Relaxed point defects in BaO (Fm-3m)

Each is one defect in a periodic cell, named by the atoms that it adds and removes. Nearby atoms may have rearranged, and its site needn't be the most stable one. Unless it was free, the lattice is the bulk crystal's, which may come from another functional.

One interstitial Ag atom (AgBa64O64, charge +1), relaxed in r2SCAN:
129
Lattice="-11.0879 0 11.0879 0 11.0879 11.0879 -11.0879 11.0879 0" pbc="T T T"
Ba -2.777 2.776 0
Ba -11.085 11.084 0.001
Ba -5.534 2.779 2.781
O -2.772 2.771 2.776
O -5.537 5.537 2.763
Ba -2.78 5.533 2.781
Ba -8.309 5.551 2.787
Ba -11.082 8.326 2.782
O -8.323 8.323 2.766
Ba -5.552 8.308 2.786
Ba -13.864 11.086 2.78
O -11.089 11.088 2.777
Ba -8.327 11.081 2.781
Ba -11.086 13.863 2.78
O -5.538 2.756 5.541
Ba -2.779 2.778 5.536
Ba -5.546 5.544 5.549
O -2.757 5.536 5.541
O -11.104 8.323 5.541
Ba -8.316 8.315 5.55
Ba -11.083 11.082 5.537
O -8.324 11.102 5.542
Ba -8.309 2.782 5.556
Ba -11.078 5.551 5.556
O -8.306 5.554 5.561
O -5.555 8.305 5.56
Ba -2.783 8.309 5.555
O -13.872 11.076 5.558
Ba -5.552 11.078 5.555
O -11.078 13.871 5.559
Ba -11.085 2.776 8.332
O -8.325 2.759 8.329
Ba -5.552 2.783 8.314
O -11.1 5.536 8.329
Ba -8.316 5.545 8.321
O -5.557 5.556 8.308
Ba -2.784 5.551 8.314
O -13.795 8.331 8.335
Ba -11.078 8.309 8.315
O -8.305 8.304 8.31
Ba -5.545 8.316 8.322
O -2.759 8.325 8.328
Ba -13.809 11.138 8.316
O -11.093 11.092 8.327
Ba -8.31 11.077 8.314
O -5.536 11.101 8.328
Ba -2.777 11.085 8.332
O -16.619 11.155 8.335
Ba -11.139 13.809 8.315
O -8.331 13.795 8.335
O -13.856 13.856 8.326
O -11.155 16.618 8.335
Ba -16.382 8.57 8.563
Ba -8.569 16.385 8.558
O -11.09 2.771 11.095
Ba -8.328 2.776 11.088
Ba -11.085 5.533 11.088
O -8.325 5.536 11.112
O -13.873 5.554 11.081
Ba -5.551 5.551 11.081
Ba -13.809 8.311 11.145
O -11.091 8.322 11.097
Ba -8.31 8.31 11.081
O -5.537 8.324 11.109
Ba -2.777 8.327 11.087
O -19.395 11.075 11.081
Ba -16.638 11.139 11.145
O -13.867 11.082 11.085
Ba -11.087 11.086 11.095
O -8.323 11.09 11.098
Ba -5.534 11.084 11.087
O -2.772 11.089 11.095
Ba -8.312 13.81 11.143
O -16.628 13.858 11.096
Ba -13.862 13.862 11.094
O -11.084 13.866 11.085
O -5.554 13.872 11.081
O -13.859 16.626 11.096
Ba -11.139 16.637 11.144
O -11.076 19.395 11.08
O -16.617 8.332 11.153
O -8.333 16.617 11.153
Ba -11.134 8.311 13.82
O -8.331 8.33 13.804
Ba -8.311 11.134 13.82
Ba -16.638 13.811 13.817
O -16.617 16.616 13.801
Ba -13.811 16.638 13.817
O -11.076 5.552 13.878
O -13.857 8.322 13.861
O -16.627 11.091 13.861
Ba -13.86 11.088 13.868
O -11.083 11.082 13.87
O -5.552 11.076 13.878
O -19.397 13.873 13.879
O -13.867 13.866 13.87
Ba -11.088 13.86 13.868
O -8.322 13.856 13.862
Ba -19.398 16.638 13.873
O -11.091 16.626 13.861
Ba -16.639 19.398 13.874
O -13.873 19.396 13.878
Ba -8.542 8.54 16.406
Ba -16.4 16.401 16.397
O -11.147 8.33 16.621
O -13.858 11.089 16.631
Ba -11.134 11.133 16.643
O -8.331 11.146 16.622
O -16.618 13.8 16.62
Ba -13.812 13.812 16.643
Ba -19.399 13.872 16.642
O -11.09 13.857 16.631
Ba -22.166 16.638 16.642
O -13.801 16.617 16.619
Ba -13.873 19.398 16.643
Ba -16.639 22.164 16.643
O -19.371 16.667 16.677
O -16.668 19.367 16.669
Ag -18.007 18.013 18.057
O -11.075 11.075 19.402
Ba -16.64 13.873 19.4
O -13.873 13.873 19.401
Ba -13.873 16.639 19.4
O -16.651 16.655 19.383
Ba -22.166 19.398 19.401
O -19.377 19.378 19.382
Ba -19.398 22.165 19.401
Ba -16.642 16.64 22.166
Ba -19.397 19.396 22.166

One interstitial Mg atom (Ba27MgO27, charge +2), relaxed in r2SCAN:
55
Lattice="-8.316 0 8.316 0 8.316 8.316 -8.316 8.316 0" pbc="T T T"
O -2.724 2.703 2.702
O -5.605 5.589 2.712
Ba -0.023 2.765 2.752
Ba -2.798 5.526 2.762
O -8.327 8.306 2.772
Ba -2.796 2.77 5.516
O -8.258 5.536 5.528
Ba -5.548 5.527 5.515
Ba -0.021 5.533 5.521
O -5.552 8.245 5.53
Ba -8.327 8.309 5.512
O -11.101 8.374 5.527
O -8.397 11.079 5.526
O -5.611 2.704 5.592
O -2.726 5.594 5.587
Ba -10.862 5.779 5.761
Ba -5.8 10.853 5.753
O -11.102 11.079 8.236
O -8.326 2.781 8.3
Ba -5.558 2.764 8.283
Ba -8.322 5.521 8.306
O -5.555 5.533 8.252
Ba -2.79 5.534 8.289
O -13.855 8.308 8.304
Ba -11.115 8.311 8.302
O -8.333 8.308 8.293
Ba -5.544 8.303 8.304
O -2.799 8.303 8.304
Ba -0.016 8.31 8.294
Ba -8.329 11.093 8.301
O -8.33 13.837 8.299
O -11.098 5.539 8.367
O -5.558 11.077 8.367
Ba -10.88 10.862 10.834
Ba -5.762 5.735 10.861
O -8.378 5.535 11.072
O -11.099 8.25 11.074
Ba -13.871 8.312 11.069
Ba -8.326 8.303 11.082
Ba -2.79 8.306 11.069
O -5.552 8.355 11.078
O -8.266 11.077 11.068
Ba -5.548 11.088 11.078
Ba -8.329 13.847 11.072
O -13.619 11.303 11.342
O -11.315 13.61 11.333
Mg -12.459 12.453 12.498
O -11.305 11.298 13.642
O -13.617 13.612 13.644
Ba -11.11 8.323 13.833
O -8.322 8.303 13.826
Ba -5.556 8.304 13.837
Ba -8.34 11.086 13.831
Ba -11.112 11.088 16.601
Ba -13.868 13.846 16.605

One interstitial P atom (Ba27O27P, charge -3), loosely relaxed in r2SCAN:
55
Lattice="-8.316 0 8.316 0 8.316 8.316 -8.316 8.316 0" pbc="T T T"
Ba -5.628 5.607 0.046
Ba -0.116 0.122 0.112
O -2.714 2.718 2.71
O -5.459 5.454 2.768
O -8.262 8.256 2.763
O -5.438 2.75 5.453
Ba -10.812 5.529 5.496
O -8.147 5.48 5.496
Ba -5.465 5.461 5.47
O -2.757 5.455 5.467
Ba -8.236 8.236 5.473
O -5.443 8.151 5.462
O -10.921 8.303 5.486
Ba -5.551 10.812 5.529
O -8.299 10.936 5.487
Ba -11.031 11.027 5.507
Ba -5.632 0.035 5.617
Ba -0.042 5.601 5.613
Ba -8.24 5.47 8.243
O -5.489 5.483 8.166
O -8.189 8.194 8.179
Ba -5.473 8.235 8.237
O -8.257 2.768 8.259
O -10.932 5.494 8.312
Ba -10.991 8.249 8.255
O -2.765 8.257 8.267
O -5.496 10.932 8.306
Ba -13.789 11.024 8.267
O -11.041 11.039 8.271
Ba -8.275 10.976 8.274
Ba -11.024 13.789 8.269
O -13.466 8.502 8.495
O -8.509 13.454 8.514
Ba -5.501 5.515 10.829
O -8.301 5.491 10.944
O -5.492 8.299 10.933
Ba -11.036 5.503 11.035
Ba -13.791 8.263 11.022
O -11.035 8.271 11.033
Ba -8.26 8.251 10.978
O -13.849 10.958 10.962
O -8.268 11.04 11.04
Ba -5.507 11.028 11.031
O -10.963 13.848 10.971
Ba -8.268 13.789 11.026
Ba -16.566 11.124 11.115
Ba -11.096 11.077 11.1
Ba -11.123 16.571 11.116
O -8.484 8.503 13.451
P -13.635 13.637 13.663
Ba -11.017 8.264 13.792
O -10.944 10.953 13.843
Ba -8.267 11.026 13.79
O -15.403 15.374 15.395
Ba -11.134 11.136 16.545

One interstitial P atom (Ba27O27P, charge -1), loosely relaxed in r2SCAN:
55
Lattice="-8.316 0 8.316 0 8.316 8.316 -8.316 8.316 0" pbc="T T T"
O -2.822 2.793 2.735
O -5.511 5.492 2.728
Ba -0.199 2.737 2.811
Ba -2.788 5.534 2.784
Ba -5.595 8.114 2.823
O -8.324 8.3 2.825
O -5.563 2.752 5.461
Ba -2.797 2.75 5.547
Ba -5.569 5.52 5.547
O -5.598 8.299 5.546
O -8.343 5.497 5.568
O -2.806 5.516 5.581
O -11.137 8.291 5.569
Ba -8.367 8.276 5.599
Ba -2.822 8.257 5.607
O -8.33 11.038 5.55
Ba -8.387 13.815 5.617
Ba -5.581 11.055 5.743
Ba -5.631 2.694 8.097
O -5.668 5.693 8.141
O -10.929 10.98 8.145
O -8.379 2.737 8.269
O -11.109 5.528 8.333
O -13.9 8.245 8.255
Ba -5.57 8.299 8.333
O -2.804 8.278 8.343
Ba -8.327 11.063 8.337
Ba -2.788 11.073 8.325
O -8.358 13.828 8.346
Ba -5.556 13.844 8.328
Ba -8.329 5.509 8.356
Ba -11.138 8.318 8.368
O -8.344 8.291 8.362
O -5.523 11.098 8.359
Ba -8.368 16.581 8.37
Ba -11.267 13.684 8.504
O -12.843 12.108 10.093
P -13.813 11.108 11.033
O -8.376 5.57 11.131
O -11.04 8.25 11.128
Ba -8.341 8.289 11.122
O -5.554 8.379 11.082
O -8.239 11.068 11.093
Ba -5.545 11.083 11.087
Ba -8.327 13.831 11.114
Ba -11.112 16.619 11.112
Ba -5.647 5.75 11.196
Ba -10.868 10.997 11.19
O -10.917 14.022 11.213
O -8.35 8.284 13.884
O -11.058 11.052 13.915
Ba -8.339 11.054 13.882
Ba -11.123 13.827 13.874
O -13.905 13.88 13.913
Ba -13.892 16.606 13.882

One interstitial P atom (Ba27O27P, charge +1), loosely relaxed in r2SCAN:
55
Lattice="-8.316 0 8.316 0 8.316 8.316 -8.316 8.316 0" pbc="T T T"
Ba -5.508 5.512 0.016
Ba -2.692 2.678 0.06
Ba -5.5 2.777 2.736
Ba -8.213 5.516 2.75
O -5.653 5.486 2.691
Ba -5.522 8.23 2.729
O -2.765 2.697 2.83
Ba -2.761 5.511 2.794
O -8.393 8.241 2.789
Ba -11.103 8.324 2.818
Ba -5.438 0.079 5.477
Ba -8.219 2.698 5.541
O -5.425 2.746 5.483
O -8.21 5.501 5.484
Ba -5.492 5.498 5.49
O -5.433 8.212 5.487
Ba -8.292 8.283 5.517
Ba -10.993 11.067 5.534
O -2.605 5.484 5.612
O -10.949 8.269 5.625
Ba -5.536 10.788 5.605
O -8.223 11.031 5.599
Ba -10.822 5.468 5.793
O -5.431 5.469 8.069
Ba -8.403 5.503 8.202
Ba -2.732 5.51 8.195
O -13.812 8.252 8.224
Ba -5.485 8.415 8.193
O -8.277 2.792 8.337
Ba -16.563 8.286 8.31
Ba -11.103 8.356 8.345
Ba -13.808 11.062 8.293
Ba -8.331 11.095 8.343
O -5.498 11.08 8.252
O -8.297 13.825 8.328
O -11.069 5.516 8.409
O -8.194 8.192 8.372
O -2.753 8.221 8.409
O -11.026 11.097 8.418
Ba -6.095 6.089 10.397
O -13.874 10.764 10.882
O -5.618 8.507 11.002
O -8.518 5.531 11.06
O -11.11 8.359 11.133
Ba -8.439 8.487 11.084
Ba -16.496 11.095 11.099
O -8.427 11.154 11.106
Ba -11.256 11.084 11.227
O -12.153 14.089 11.692
P -13.211 13.23 12.643
O -8.198 8.24 13.835
Ba -16.497 13.831 13.777
Ba -10.978 8.248 13.869
O -10.859 10.906 14.021
O -13.571 14.074 14.004

One interstitial P atom (Ba27O27P, charge +3), loosely relaxed in r2SCAN:
55
Lattice="-8.316 0 8.316 0 8.316 8.316 -8.316 8.316 0" pbc="T T T"
Ba -5.526 5.516 0.043
O -5.386 5.66 2.613
Ba -5.522 8.24 2.748
O -2.748 2.794 2.812
Ba -8.265 5.501 2.769
Ba -2.815 5.519 2.751
O -8.245 8.295 2.806
Ba -10.959 8.403 2.808
Ba -8.497 10.866 2.823
Ba -5.543 5.503 5.495
O -2.742 5.463 5.473
O -11.18 8.178 5.516
O -5.58 8.298 5.469
Ba -2.767 8.276 5.527
O -5.635 2.682 5.581
O -8.369 5.411 5.589
Ba -8.374 8.202 5.603
Ba -11.165 10.983 5.607
Ba -5.596 10.865 5.723
Ba -8.49 13.753 5.715
O -8.536 10.834 5.761
O -5.535 5.512 8.044
Ba -5.585 8.404 8.183
Ba -10.949 13.774 8.175
Ba -5.585 2.778 8.279
O -11.096 5.466 8.318
Ba -8.263 5.462 8.277
O -13.891 8.264 8.308
Ba -11.078 8.282 8.303
O -5.589 11.11 8.289
Ba -2.766 11.059 8.305
O -8.249 13.777 8.284
Ba -8.299 16.592 8.307
O -8.366 2.682 8.449
O -8.291 8.179 8.407
Ba -8.379 10.983 8.389
O -11.191 11.066 8.419
O -2.922 8.122 8.462
Ba -4.872 6.16 10.41
O -7.414 5.442 11.128
O -11.081 8.268 11.118
Ba -8.269 8.306 11.12
O -5.534 8.529 11.074
Ba -11.056 11.092 11.125
Ba -5.54 11.086 11.082
O -13.904 11.932 11.133
O -10.817 13.829 11.075
O -8.36 10.996 11.176
P -14.85 12.815 12.076
O -13.906 13.764 12.954
Ba -5.579 8.309 13.812
Ba -11.053 13.777 13.809
O -8.359 8.134 13.9
O -11.224 11 13.902
Ba -8.339 11.015 13.884

One interstitial P atom (Ba27O27P, charge +5), loosely relaxed in r2SCAN:
55
Lattice="-8.316 0 8.316 0 8.316 8.316 -8.316 8.316 0" pbc="T T T"
Ba -5.533 5.523 0.049
Ba -0.306 2.437 2.441
Ba -2.841 5.527 2.749
O -5.448 5.611 2.667
O -2.801 2.772 2.783
O -8.285 8.249 2.77
Ba -5.535 8.243 2.753
Ba -11.061 8.307 2.777
O -7.709 11.556 4.981
Ba -5.532 0.041 5.527
Ba -2.851 2.74 5.537
Ba -11.021 5.517 5.519
Ba -5.527 5.526 5.526
O -2.783 5.497 5.504
Ba -8.311 8.214 5.53
O -5.555 8.233 5.501
O -11.076 8.294 5.494
O -5.459 2.671 5.605
O -8.376 5.593 5.599
Ba -0.273 5.806 5.805
Ba -5.189 10.724 5.874
O -8.294 2.763 8.248
Ba -5.537 2.751 8.247
Ba -8.305 5.523 8.232
O -5.556 5.5 8.211
Ba -11.067 2.766 8.303
O -11.082 5.483 8.298
O -13.891 8.289 8.294
Ba -11.079 8.291 8.297
O -8.283 8.294 8.294
Ba -5.564 8.299 8.289
O -2.803 8.29 8.316
O -11.085 11.093 8.3
Ba -11.054 13.816 8.273
O -8.289 13.815 8.318
Ba -8.317 11.058 8.382
O -5.568 11.088 8.362
Ba -5.159 5.894 10.692
O -8.378 10.991 10.998
O -11.074 8.288 11.105
Ba -8.309 8.366 11.065
O -5.558 8.373 11.094
Ba -11.03 11.07 11.073
Ba -5.528 11.063 11.066
O -10.988 13.82 11.084
Ba -8.305 13.842 11.062
O -7.709 5.025 11.504
O -14.23 11.55 11.507
P -15.125 12.449 12.401
O -14.234 13.348 13.3
Ba -11.061 8.279 13.822
O -8.286 8.324 13.822
O -11.004 11.079 13.827
Ba -8.305 11.06 13.844
Ba -16.603 16.602 16.604

One interstitial P atom (Ba27O27P, atomic moments summing to 0.6 μB), loosely relaxed in r2SCAN:
55
Lattice="-8.316 0 8.316 0 8.316 8.316 -8.316 8.316 0" pbc="T T T"
O -2.822 2.794 2.737
Ba -0.245 2.748 2.808
O -5.526 5.52 2.75
Ba -2.783 5.541 2.783
Ba -5.577 8.084 2.804
O -8.313 8.311 2.814
O -5.555 2.755 5.46
O -5.59 8.309 5.538
O -8.294 11.055 5.516
O -8.339 5.498 5.563
Ba -5.571 5.53 5.562
O -2.812 5.517 5.562
O -11.138 8.297 5.557
Ba -8.353 8.289 5.58
Ba -2.825 8.251 5.621
Ba -11.116 11.067 5.554
Ba -8.4 13.82 5.627
Ba -5.581 11.064 5.787
Ba -5.7 2.689 8.042
O -10.921 11.005 8.143
O -5.653 5.665 8.19
O -8.375 2.744 8.283
O -11.122 5.538 8.346
Ba -8.341 5.529 8.342
O -13.892 8.291 8.296
Ba -11.124 8.344 8.349
Ba -5.569 8.294 8.337
O -2.803 8.275 8.344
Ba -8.329 11.066 8.342
Ba -2.787 11.077 8.327
Ba -5.558 13.855 8.324
O -8.334 8.296 8.362
O -5.516 11.108 8.363
O -8.341 13.834 8.353
Ba -8.39 16.57 8.368
Ba -11.258 13.677 8.486
O -12.85 11.95 10.084
P -13.809 11.066 11.032
O -8.329 5.548 11.13
O -11.073 8.291 11.117
Ba -8.35 8.284 11.118
O -5.552 8.339 11.092
O -8.236 11.071 11.094
Ba -5.545 11.079 11.086
Ba -8.336 13.845 11.113
Ba -11.112 16.611 11.109
Ba -5.645 5.77 11.186
Ba -10.817 10.999 11.25
O -10.964 13.985 11.194
O -8.337 8.298 13.874
O -11.063 11.061 13.916
Ba -8.344 11.058 13.888
Ba -11.115 13.846 13.884
O -13.906 13.863 13.869
Ba -13.891 16.601 13.893

One interstitial P atom (Ba27O27P, charge +2, atomic moments summing to 0.6 μB), loosely relaxed in r2SCAN:
55
Lattice="-8.316 0 8.316 0 8.316 8.316 -8.316 8.316 0" pbc="T T T"
Ba -2.716 2.694 0.045
Ba -5.503 5.506 0.031
Ba -8.199 5.513 2.749
O -5.634 5.484 2.675
Ba -5.526 8.247 2.725
O -2.778 2.698 2.816
Ba -2.761 5.515 2.788
O -8.391 8.231 2.801
Ba -11.097 8.347 2.817
Ba -5.468 0.115 5.499
O -5.449 2.746 5.479
O -8.187 5.512 5.494
Ba -5.486 5.501 5.475
O -5.439 8.21 5.496
Ba -8.28 8.303 5.515
Ba -11.015 11.063 5.529
O -2.607 5.51 5.613
O -10.959 8.271 5.62
Ba -5.564 10.75 5.609
O -8.222 11.057 5.578
Ba -10.721 5.562 5.842
O -5.446 5.48 8.077
Ba -8.378 5.479 8.231
Ba -2.734 5.519 8.199
O -13.807 8.242 8.232
Ba -5.482 8.406 8.208
O -5.513 11.074 8.244
O -8.298 2.778 8.307
Ba -16.575 8.286 8.324
Ba -13.826 11.059 8.294
Ba -8.334 11.092 8.343
O -8.298 13.82 8.318
O -11.068 5.523 8.404
O -8.187 8.166 8.376
O -2.751 8.233 8.395
Ba -11.1 8.364 8.358
O -11.037 11.1 8.389
Ba -6.068 6.019 10.402
O -13.894 10.825 10.901
O -5.585 8.428 11.022
Ba -5.514 11.073 11.049
O -8.466 5.511 11.083
O -11.102 8.364 11.133
Ba -8.422 8.458 11.087
Ba -16.541 11.066 11.084
O -8.426 11.134 11.094
Ba -11.221 11.051 11.167
O -12.074 13.988 11.767
P -13.151 13.233 12.668
Ba -8.243 11.025 13.843
Ba -16.57 13.835 13.809
Ba -10.99 8.278 13.865
O -8.216 8.252 13.853
O -13.556 14.064 13.943
O -10.955 11.029 13.958

One interstitial P atom (Ba27O27P, charge +4, atomic moments summing to 0.8 μB), loosely relaxed in r2SCAN:
55
Lattice="-8.316 0 8.316 0 8.316 8.316 -8.316 8.316 0" pbc="T T T"
Ba -5.521 5.523 0.039
O -5.41 5.633 2.635
Ba -0.232 2.499 2.694
Ba -2.815 5.522 2.746
Ba -5.519 8.232 2.744
O -2.773 2.779 2.797
O -8.259 8.271 2.791
Ba -10.988 8.371 2.808
Ba -5.535 5.51 5.5
O -2.771 5.475 5.495
O -11.132 8.231 5.533
O -5.566 8.271 5.485
O -8.274 11.084 5.498
O -5.554 2.678 5.588
O -8.367 5.487 5.593
Ba -8.354 8.222 5.579
Ba -11.138 11.006 5.575
Ba -0.228 5.575 5.768
Ba -5.47 10.814 5.773
O -5.555 5.49 8.109
Ba -5.583 8.371 8.215
Ba -10.986 13.784 8.212
Ba -5.564 2.757 8.253
O -11.088 5.458 8.313
Ba -8.284 5.485 8.252
O -13.895 8.276 8.302
Ba -11.09 8.262 8.316
O -5.573 11.095 8.314
O -8.269 13.79 8.311
O -8.336 2.712 8.372
O -8.306 8.229 8.358
O -2.899 8.153 8.441
Ba -8.351 11.006 8.364
O -11.14 11.055 8.364
Ba -4.942 6.095 10.482
O -11.077 8.275 11.121
Ba -8.283 8.33 11.103
O -5.551 8.467 11.094
O -8.362 10.993 11.095
Ba -11.028 11.073 11.104
Ba -5.535 11.077 11.076
O -10.884 13.807 11.096
Ba -8.275 13.826 11.076
O -7.543 5.313 11.265
O -14.039 11.809 11.265
P -14.929 12.739 12.156
O -14.039 13.63 13.084
Ba -11.07 8.282 13.834
Ba -5.562 8.33 13.824
Ba -11.026 13.802 13.825
O -8.325 8.211 13.868
O -11.149 11.03 13.877
Ba -8.321 11.031 13.863
Ba -11.071 11.062 16.614
Ba -16.609 16.598 16.612

One interstitial Cu atom (Ba27CuO27, charge +3, atomic moments summing to 1.8 μB), loosely relaxed in r2SCAN:
55
Lattice="-8.316 0 8.316 0 8.316 8.316 -8.316 8.316 0" pbc="T T T"
Ba -2.777 2.775 0.019
Ba -5.536 5.537 0.012
O -2.714 2.716 2.723
O -5.61 5.612 2.704
Ba -2.776 0.042 2.777
Ba -5.544 2.773 2.772
Ba -0.034 2.774 2.775
Ba -8.277 5.538 2.776
Ba -2.776 5.544 2.772
O -8.318 8.308 2.801
Ba -5.549 8.286 2.766
Ba -5.542 0.044 5.54
Ba -8.283 2.773 5.542
Ba -2.773 2.773 5.545
O -8.247 5.534 5.531
Ba -5.542 5.545 5.545
Ba -0.04 5.539 5.54
Ba -8.319 8.312 5.537
O -5.527 8.264 5.528
O -11.101 8.378 5.534
O -8.375 11.097 5.54
O -5.6 2.719 5.595
O -2.707 5.612 5.613
Ba -2.769 8.289 5.55
Ba -10.866 5.759 5.757
Ba -5.792 10.848 5.788
Ba -8.314 0.003 8.317
O -8.316 2.801 8.317
Ba -5.541 2.775 8.297
Ba -8.313 5.537 8.319
O -5.537 5.542 8.255
Ba -2.781 5.537 8.304
O -13.832 8.308 8.314
Ba -11.093 8.311 8.309
O -8.317 8.312 8.316
Ba -5.54 8.311 8.324
O -2.798 8.307 8.32
O -11.086 11.09 8.263
Ba -8.313 11.088 8.316
O -8.316 13.833 8.316
O -11.094 5.543 8.378
O -5.545 11.092 8.369
Ba -10.839 10.843 10.84
Ba -5.762 5.754 10.882
O -8.386 5.535 11.102
O -11.104 8.262 11.103
Ba -8.308 8.31 11.096
O -5.53 8.378 11.1
O -8.258 11.097 11.093
O -13.599 11.396 11.279
O -11.407 13.559 11.344
Cu -12.464 12.393 12.475
O -13.539 13.556 13.597
O -11.344 11.389 13.678
O -8.315 8.307 13.834

One interstitial Cu atom (Ba27CuO27, charge +2, atomic moments summing to 0.9 μB), loosely relaxed in r2SCAN:
55
Lattice="-8.316 0 8.316 0 8.316 8.316 -8.316 8.316 0" pbc="T T T"
O -2.714 2.709 2.716
O -5.594 5.608 2.72
Ba -2.768 0.03 2.769
Ba -5.543 2.783 2.773
Ba -2.771 5.535 2.772
O -8.315 8.314 2.791
Ba -5.544 8.293 2.772
Ba -5.547 0.031 5.547
Ba -8.316 2.781 5.541
Ba -2.771 2.782 5.544
O -8.264 5.546 5.542
Ba -5.544 5.535 5.544
O -5.529 8.245 5.531
Ba -8.318 8.311 5.534
Ba -2.77 8.294 5.545
O -11.105 8.383 5.528
O -8.38 11.083 5.546
Ba -8.313 13.852 5.541
O -5.6 2.709 5.603
O -2.721 5.607 5.594
Ba -10.893 5.752 5.734
Ba -5.767 10.868 5.769
Ba -8.315 0.003 8.316
Ba -11.091 2.781 8.314
O -8.314 2.788 8.317
Ba -5.539 2.782 8.318
Ba -8.315 5.532 8.316
O -5.541 5.547 8.263
O -13.84 8.314 8.316
Ba -11.097 8.311 8.313
O -8.314 8.318 8.316
Ba -5.533 8.311 8.32
O -2.79 8.313 8.317
O -11.086 11.082 8.257
Ba -8.316 11.097 8.317
O -8.315 13.844 8.316
Ba -11.089 13.852 8.317
Ba -5.541 13.852 8.313
O -11.088 5.548 8.367
O -5.543 11.083 8.381
Ba -5.734 5.755 10.894
Ba -10.866 10.874 10.869
Ba -8.313 2.782 11.092
O -8.367 5.548 11.088
O -11.1 8.248 11.101
Ba -8.312 8.311 11.098
O -5.527 8.384 11.105
O -8.255 11.083 11.088
Ba -8.316 13.853 11.089
O -13.688 11.38 11.27
O -11.272 13.546 11.27
Cu -12.481 12.42 12.479
O -11.268 11.375 13.689
O -13.682 13.543 13.679
O -8.315 8.314 13.841

One interstitial Cu atom (Ba64CuO64, charge +1), relaxed in r2SCAN:
129
Lattice="-11.0879 0 11.0879 0 11.0879 11.0879 -11.0879 11.0879 0" pbc="T T T"
O -5.535 5.536 2.739
O -8.323 8.325 2.74
Ba -2.773 -0.001 2.773
Ba -5.537 2.773 2.772
O -2.772 2.774 2.772
Ba -8.311 5.549 2.78
Ba -2.772 5.538 2.772
Ba -11.086 8.323 2.772
Ba -5.548 8.313 2.779
O -11.086 11.088 2.773
Ba -8.321 11.088 2.772
O -5.535 2.739 5.535
Ba -8.311 2.781 5.548
Ba -2.772 2.773 5.536
Ba -11.08 5.549 5.548
Ba -5.542 5.543 5.542
O -2.738 5.536 5.535
O -11.12 8.325 5.535
Ba -8.316 8.318 5.542
Ba -2.78 8.313 5.547
O -13.881 11.067 5.55
Ba -11.086 11.088 5.537
O -8.323 11.121 5.536
Ba -5.548 11.081 5.547
O -8.295 5.564 5.563
O -5.562 8.297 5.562
O -11.066 13.882 5.55
O -8.323 2.74 8.323
Ba -11.087 2.773 8.322
Ba -5.548 2.781 8.311
O -11.12 5.537 8.324
Ba -8.316 5.543 8.316
Ba -2.78 5.549 8.311
O -5.563 5.564 8.295
O -13.792 8.318 8.317
Ba -11.079 8.313 8.311
O -8.296 8.297 8.297
Ba -5.542 8.318 8.316
O -2.74 8.325 8.323
Ba -13.828 11.121 8.314
O -11.094 11.094 8.318
Ba -8.311 11.08 8.311
O -5.536 11.121 8.323
Ba -2.772 11.088 8.321
O -16.631 11.156 8.318
Ba -11.122 13.826 8.314
O -8.317 13.79 8.317
O -13.854 13.855 8.317
O -11.158 16.631 8.32
Ba -16.452 8.495 8.493
Ba -8.502 16.446 8.502
Ba -11.086 -0.001 11.085
Ba -13.862 2.775 11.084
O -11.087 2.775 11.087
Ba -8.322 2.773 11.086
Ba -11.087 5.538 11.087
O -8.324 5.536 11.121
Ba -5.548 5.549 11.079
O -13.881 5.551 11.065
Ba -13.827 8.315 11.12
O -11.093 8.319 11.093
Ba -8.311 8.313 11.079
O -5.535 8.325 11.12
Ba -2.772 8.323 11.086
O -19.398 11.069 11.068
Ba -16.633 11.122 11.12
O -13.863 11.085 11.083
Ba -11.087 11.088 11.086
O -8.318 11.094 11.094
Ba -5.537 11.088 11.086
O -2.773 11.088 11.086
Ba -8.314 13.826 11.122
O -16.629 13.856 11.093
Ba -13.861 13.862 11.086
O -11.083 13.865 11.083
O -5.55 13.882 11.066
O -13.856 16.63 11.093
Ba -11.123 16.635 11.123
O -11.068 19.399 11.068
O -16.629 8.321 11.155
O -8.32 16.63 11.158
Ba -11.12 8.316 13.826
O -8.317 8.319 13.792
Ba -8.314 11.121 13.827
Ba -16.633 13.828 13.828
O -16.628 16.63 13.792
Ba -13.827 16.634 13.827
Ba -11.085 2.776 13.862
O -11.065 5.551 13.881
O -13.854 8.319 13.853
O -16.629 11.094 13.854
Ba -13.86 11.088 13.86
O -11.083 11.085 13.863
O -5.55 11.067 13.881
O -19.397 13.88 13.878
O -13.863 13.864 13.862
Ba -11.087 13.862 13.86
O -8.317 13.855 13.854
Ba -19.39 16.645 13.87
O -11.093 16.63 13.855
Ba -16.644 19.392 13.869
O -13.879 19.399 13.878
Ba -8.493 8.495 16.452
Ba -16.455 16.458 16.455
O -11.155 8.321 16.629
O -13.854 11.094 16.628
Ba -11.121 11.122 16.633
O -8.318 11.156 16.63
O -16.628 13.794 16.629
Ba -13.827 13.828 16.632
Ba -19.39 13.873 16.644
O -11.092 13.856 16.629
Ba -22.164 16.647 16.645
O -13.792 16.629 16.628
Ba -13.87 19.391 16.644
Ba -16.645 22.165 16.644
O -19.263 16.774 16.777
O -16.779 19.259 16.779
Cu -18.031 18.012 18.03
O -16.777 16.774 19.264
O -19.262 19.26 19.262
O -11.068 11.069 19.397
Ba -16.644 13.872 19.39
O -13.878 13.88 19.397
Ba -13.869 16.645 19.39
Ba -22.164 19.392 19.391
Ba -19.391 22.166 19.391
Ba -16.645 16.647 22.164
Ba -19.391 19.392 22.164
